Relaxed structures: R-3c RhF3(10-14) on Fm-3m CaO(100)

2 cells of RhF3(10-14) on 6 of CaO(100), with [1-210] along [001]; the film is strained by +0.1% and −0.9% in the plane and +0.9% along its normal. The learned potential PET-MAD placed the film on the substrate, for up to three pairs of terminations. DFT then relaxed up to 6 Å on each side of the interface, with the rest of the substrate held and the rest of the film rigid, and the same atoms of each slab alone.

The interface (48 Ca, 108 F, 48 O and 36 Rh atoms), relaxed in r2SCAN+rVV10:
240
Lattice="3.3892 3.3892 0 -10.1675 10.1675 0 0 0 57.6" pbc="T T F"
O -0.001 3.386 6.988
Ca -1.694 5.081 6.957
Ca 1.695 5.081 6.957
O -3.39 6.775 6.988
O -0.001 6.775 6.988
Ca -5.083 8.47 6.957
Ca -1.694 8.47 6.957
O -6.779 10.165 6.988
O -3.39 10.165 6.988
Ca -8.472 11.859 6.957
Ca -5.083 11.859 6.957
O -6.779 13.554 6.988
Ca 0.001 -0.001 9.323
O 1.694 1.694 9.333
Ca -3.388 3.388 9.323
Ca 0.001 3.388 9.323
O -1.695 5.084 9.333
O 1.694 5.084 9.333
Ca -6.778 6.777 9.323
Ca -3.389 6.777 9.323
O -5.085 8.473 9.333
O -1.695 8.473 9.333
Ca -6.778 10.166 9.323
O -5.085 11.862 9.333
O 0 0 11.715
Ca -1.695 1.695 11.715
Ca 1.695 1.695 11.715
O -3.389 3.389 11.715
O 0 3.389 11.715
Ca -5.084 5.084 11.715
Ca -1.695 5.084 11.715
O -6.778 6.778 11.715
O -3.389 6.778 11.715
Ca -8.473 8.473 11.715
Ca -5.084 8.473 11.715
O -6.778 10.167 11.715
Ca 0 0 14.111
O -1.695 1.695 14.111
O 1.695 1.695 14.111
Ca -3.389 3.389 14.111
Ca 0 3.389 14.111
O -5.084 5.084 14.111
O -1.695 5.084 14.111
Ca -6.778 6.778 14.111
Ca -3.389 6.778 14.111
O -8.473 8.473 14.111
O -5.084 8.473 14.111
Ca -6.778 10.167 14.111
O 0 0 16.508
Ca -1.695 1.695 16.508
Ca 1.695 1.695 16.508
O -3.389 3.389 16.508
O 0 3.389 16.508
Ca -5.084 5.084 16.508
Ca -1.695 5.084 16.508
O -6.778 6.778 16.508
O -3.389 6.778 16.508
Ca -8.473 8.473 16.508
Ca -5.084 8.473 16.508
O -6.778 10.167 16.508
Ca 0 0 18.904
O -1.695 1.695 18.904
O 1.695 1.695 18.904
Ca -3.389 3.389 18.904
Ca 0 3.389 18.904
O -5.084 5.084 18.904
O -1.695 5.084 18.904
Ca -6.778 6.778 18.904
Ca -3.389 6.778 18.904
O -8.473 8.473 18.904
O -5.084 8.473 18.904
Ca -6.778 10.167 18.904
Ca 1.671 1.682 21.337
O -3.379 3.4 21.297
O -0.009 3.384 21.301
O 3.366 3.37 21.312
Ca -5.071 5.105 21.286
Ca -1.683 5.09 21.293
Ca 1.694 5.072 21.328
O -6.78 6.79 21.3
O -3.37 6.801 21.266
Ca -5.085 8.484 21.293
O -6.796 10.16 21.308
Ca -5.104 11.86 21.331
O -5.018 5.154 23.549
O -5.041 8.46 23.548
O 1.615 1.639 23.628
O -1.694 5.14 23.56
O 1.648 5.089 23.622
O -5.107 11.815 23.634
Ca -3.381 3.427 23.709
Ca -6.757 6.784 23.739
Ca -3.344 6.819 23.738
Ca -0.044 3.406 23.827
Ca 3.333 3.357 23.834
Ca -6.795 10.136 23.805
F -2.652 7.52 25.876
F -6.305 9.155 25.887
F 2.812 2.823 26.031
F -0.88 3.748 26.008
F -7.778 10.66 27.537
Rh 1.781 2.369 27.612
Rh -0.753 4.8 27.647
F -2.651 5.439 27.552
Rh -3.398 7.288 27.642
F -4.104 9.16 27.552
Rh -5.935 9.924 27.62
F 1.139 4.238 27.657
F -1.544 3.204 28.518
F -1.777 8.142 28.469
F -6.683 8.288 28.475
F -6.764 13.132 28.541
F 0.802 2.05 29.345
F -0.605 5.784 29.387
F -4.261 7.134 29.444
F -5.673 10.776 29.421
Rh 0.217 0.417 30.301
Rh -2.337 2.957 30.303
F 1.746 4.488 30.309
F -3.028 4.808 30.296
Rh -4.889 5.487 30.302
Rh -7.424 8.03 30.298
F -3.353 9.565 30.294
F -8.1 9.893 30.297
F -0.673 3.582 31.177
F -2.127 7.212 31.176
F -5.762 8.666 31.179
F -7.202 12.32 31.182
F 0.477 1.224 32.083
F 0.244 6.056 32.083
F -4.607 6.308 32.083
F -4.84 11.14 32.083
F -2.263 5.099 32.946
F -7.347 10.183 32.946
F 1.448 3.72 32.96
Rh -0.408 4.41 32.955
Rh -2.949 6.951 32.955
F -3.636 8.804 32.96
Rh -5.492 9.494 32.955
Rh -8.033 12.035 32.955
F -1.058 2.763 33.829
F -1.293 7.596 33.828
F -6.142 7.846 33.829
F -6.377 12.68 33.828
F 1.327 1.584 34.739
F -0.135 5.225 34.739
F -3.757 6.668 34.739
F -5.218 10.309 34.739
Rh -1.866 2.479 35.611
F 2.209 4.016 35.602
F -2.553 4.332 35.616
Rh -4.409 5.022 35.612
Rh -6.95 7.563 35.611
F -2.875 9.1 35.602
F -7.637 9.416 35.616
Rh -9.493 10.105 35.612
F -0.21 3.124 36.485
F -1.67 6.764 36.485
F -5.294 8.208 36.485
F -6.754 11.847 36.485
F 0.715 5.585 37.396
F -4.136 5.837 37.396
F -4.369 10.669 37.396
F -9.219 10.921 37.396
F 1.919 3.249 38.273
Rh 0.063 3.939 38.268
F -1.792 4.628 38.259
Rh -2.478 6.48 38.268
F -3.165 8.333 38.273
Rh -5.021 9.023 38.268
F -6.876 9.712 38.259
Rh -7.562 11.564 38.268
F -0.587 2.292 39.142
F -0.822 7.125 39.141
F -5.671 7.375 39.142
F -5.906 12.209 39.141
F 0.336 4.754 40.052
F -3.286 6.197 40.052
F -4.747 9.838 40.052
F -8.37 11.281 40.052
Rh -1.395 2.008 40.925
F 2.68 3.545 40.915
F -2.082 3.861 40.929
Rh -3.938 4.551 40.925
Rh -6.479 7.092 40.925
F -2.404 8.629 40.915
F -7.166 8.945 40.929
Rh -9.022 9.634 40.925
F 0.26 2.653 41.798
F -1.199 6.293 41.798
F -4.823 7.737 41.798
F -6.283 11.376 41.798
F 1.186 5.114 42.709
F -3.665 5.366 42.709
F -3.898 10.198 42.709
F -8.748 10.45 42.709
F 2.39 2.778 43.586
Rh 0.534 3.468 43.581
F -1.321 4.157 43.572
Rh -2.007 6.009 43.581
F -2.694 7.862 43.586
Rh -4.55 8.552 43.581
F -6.405 9.241 43.572
Rh -7.091 11.093 43.581
F -0.116 1.821 44.455
F -0.351 6.654 44.454
F -5.2 6.904 44.455
F -5.435 11.738 44.454
F 0.799 4.291 45.354
F -2.828 5.738 45.354
F -4.285 9.374 45.354
F -7.911 10.822 45.354
Rh -0.929 1.527 46.233
F -1.605 3.387 46.243
Rh -3.457 4.08 46.233
Rh -6.013 6.61 46.233
F -1.93 8.146 46.239
F -6.688 8.471 46.243
Rh -8.54 9.164 46.233
F -7.014 13.23 46.239
F 0.696 2.125 47.16
F -0.671 5.842 47.157
F -4.388 7.209 47.16
F -5.755 10.926 47.157
F 1.644 4.669 48.031
F -3.216 4.892 48.034
F -3.44 9.753 48.031
F -8.299 9.976 48.034
Rh 0.919 3.093 48.941
Rh -1.639 5.62 48.94
Rh -4.165 8.177 48.941
Rh -6.723 10.704 48.94
F -0.949 3.752 48.988
F -2.297 7.486 48.984
F -6.033 8.835 48.988
F -7.38 12.57 48.984
F 1.191 3.922 50.584
F -2.491 5.343 50.573
F -3.893 9.006 50.584
F -7.575 10.426 50.573

The strained slab of R-3c RhF3(10-14) alone (108 F and 36 Rh atoms), relaxed in r2SCAN+rVV10:
144
Lattice="3.3892 3.3892 0 -10.1675 10.1675 0 0 0 38.4" pbc="T T F"
F -1.101 3.934 6.904
F -2.483 7.631 6.901
F -6.185 9.018 6.904
F -7.567 12.715 6.901
Rh 1.755 2.272 8.54
F 1.047 4.125 8.514
Rh -0.819 4.783 8.541
F -2.672 5.49 8.519
Rh -3.329 7.356 8.54
F -4.037 9.209 8.514
Rh -5.902 9.867 8.541
F -7.755 10.574 8.519
F -1.531 3.225 9.442
F -1.772 8.07 9.443
F -6.615 8.309 9.442
F -6.856 13.154 9.443
F 0.801 2.04 10.336
F -0.583 5.738 10.335
F -4.283 7.123 10.336
F -5.667 10.822 10.335
Rh 0.185 0.408 11.24
Rh -2.34 2.964 11.239
F 1.726 4.492 11.237
F -3.038 4.812 11.238
Rh -4.899 5.491 11.24
Rh -7.423 8.047 11.239
F -3.357 9.576 11.237
F -8.122 9.896 11.238
F -0.674 3.582 12.116
F -2.127 7.215 12.116
F -5.757 8.666 12.116
F -7.211 12.299 12.116
F 0.478 1.219 13.017
F 0.245 6.051 13.016
F -4.606 6.302 13.017
F -4.839 11.134 13.016
F 1.449 3.714 13.894
Rh -0.407 4.404 13.889
F -2.262 5.093 13.879
Rh -2.948 6.946 13.889
F -3.635 8.798 13.894
Rh -5.491 9.488 13.889
F -7.346 10.177 13.879
Rh -8.032 12.03 13.889
F -1.057 2.757 14.762
F -1.292 7.59 14.762
F -6.141 7.841 14.762
F -6.376 12.674 14.762
F 1.328 1.579 15.673
F -0.134 5.22 15.673
F -3.756 6.662 15.673
F -5.217 10.303 15.673
Rh -1.865 2.474 16.545
F 2.21 4.011 16.536
Rh -4.408 5.016 16.546
Rh -6.949 7.557 16.545
F -2.874 9.094 16.536
Rh -9.492 10.1 16.546
F -2.552 4.326 16.55
F -7.636 9.41 16.55
F -0.209 3.118 17.418
F -1.669 6.758 17.419
F -5.293 8.202 17.418
F -6.753 11.842 17.419
F 0.716 5.58 18.329
F -4.135 5.832 18.329
F -4.368 10.663 18.329
F -9.218 10.915 18.329
F 1.92 3.243 19.207
Rh 0.064 3.933 19.202
F -1.791 4.622 19.192
Rh -2.477 6.475 19.202
F -3.164 8.327 19.207
Rh -5.02 9.017 19.202
F -6.875 9.706 19.192
Rh -7.561 11.559 19.202
F -0.586 2.286 20.075
F -0.821 7.119 20.075
F -5.67 7.37 20.075
F -5.905 12.203 20.075
F 0.337 4.749 20.986
F -3.285 6.191 20.986
F -4.746 9.832 20.986
F -8.369 11.275 20.986
F 2.681 3.54 21.849
F -2.403 8.623 21.849
Rh -1.394 2.003 21.858
F -2.081 3.855 21.863
Rh -3.937 4.545 21.859
Rh -6.478 7.086 21.858
F -7.165 8.939 21.863
Rh -9.021 9.629 21.859
F 0.262 2.647 22.731
F -1.198 6.287 22.732
F -4.822 7.731 22.731
F -6.282 11.371 22.732
F 1.187 5.109 23.642
F -3.663 5.361 23.643
F -3.897 10.192 23.642
F -8.747 10.444 23.643
F 2.391 2.772 24.52
Rh 0.535 3.462 24.515
F -1.32 4.151 24.505
Rh -2.006 6.004 24.515
F -2.693 7.856 24.52
Rh -4.549 8.546 24.515
F -6.404 9.235 24.505
Rh -7.09 11.088 24.515
F -0.115 1.815 25.388
F -0.35 6.648 25.388
F -5.199 6.899 25.388
F -5.434 11.732 25.388
F 0.8 4.285 26.288
F -2.826 5.732 26.288
F -4.284 9.369 26.288
F -7.91 10.816 26.288
Rh -0.928 1.521 27.166
F -1.603 3.382 27.177
Rh -3.455 4.074 27.167
Rh -6.012 6.605 27.166
F -1.929 8.141 27.173
F -6.687 8.465 27.177
Rh -8.539 9.158 27.167
F -7.013 13.225 27.173
F 0.697 2.119 28.094
F -0.67 5.837 28.091
F -4.387 7.203 28.094
F -5.753 10.92 28.091
F 1.645 4.663 28.965
F -3.214 4.886 28.967
F -3.439 9.747 28.965
F -8.298 9.97 28.967
Rh 0.92 3.088 29.875
F -0.948 3.746 29.921
Rh -1.638 5.614 29.874
F -2.296 7.48 29.918
Rh -4.164 8.171 29.875
F -6.032 8.83 29.921
Rh -6.722 10.698 29.874
F -7.379 12.564 29.918
F 1.192 3.917 31.518
F -2.49 5.337 31.507
F -3.892 9 31.518
F -7.574 10.421 31.507
